BaLa3Sb3S (P-6m2)

This crystal was derived from BaLa3As3S (P-6m2; itself a randomly generated crystal) by replacing As by Sb.

VASP relaxed the cell in PBE, with PBE PAW potentials (S, Sb, Ba_sv, La), a 450 eV cutoff, Gaussian smearing of 0.02 eV. That geometry also served for the hybrid PBE0 (VASP). A copy was also relaxed with the machine-learned potential PET-OMat-S.

Computing times, on virtual CPUs of a shared server
Method | k-points | One run
PBE (VASP) | 6×6×2 | 3.8 min on 1 CPU
PBE0 (VASP) | 3×3×1 | 3.9 min on 4 CPUs
PET-OMat-S | n/a | under 1 s on 1 CPU
One run is the wall time to compute the 8-atom cell from scratch, at fixed geometry with those k-points, plus any analysis of its bands, orbitals and charges, which differs between methods.

A machine-learned potential finds that this structure, once disturbed, distorts and gains at least 182 meV per atom. The formation energy's elemental references include the S8 molecule.

The crystal is hexagonal (P-6m2). Its primitive cell in POSCAR format:
BaLa3Sb3S
1.0
5.5153 0 0
-2.7576 4.7764 0
0 0 12.1753
S Sb Ba La
1 3 1 3
Direct
0 0 0.5
0.6667 0.3333 0.726
0 0 0
0.6667 0.3333 0.274
0.3333 0.6667 0.5
0.6667 0.3333 0
0 0 0.7342
0 0 0.2658

Ba has 3 S at 3.18 Å.

At 0 K, PET-OMat-S finds it unstable against strain.

Property | PBE | PBE0 | PET-OMat-S
Band gap (eV) | 0.56 | 1.58 | n/a
Formation energy (eV/atom) | −1.238 | n/a | −1.244
Volume per atom (Å³) | 40.09 | n/a | 40.01
Harmonic-mean hole mass (m_e) | 0.32 | n/a | n/a

In PBE the gap is indirect; the valence edge is mainly Sb p and La f; the conduction edge is mainly La d. The hybrid HSE06@PBE in the program GPAW has no result, as it didn't converge within the allowed steps.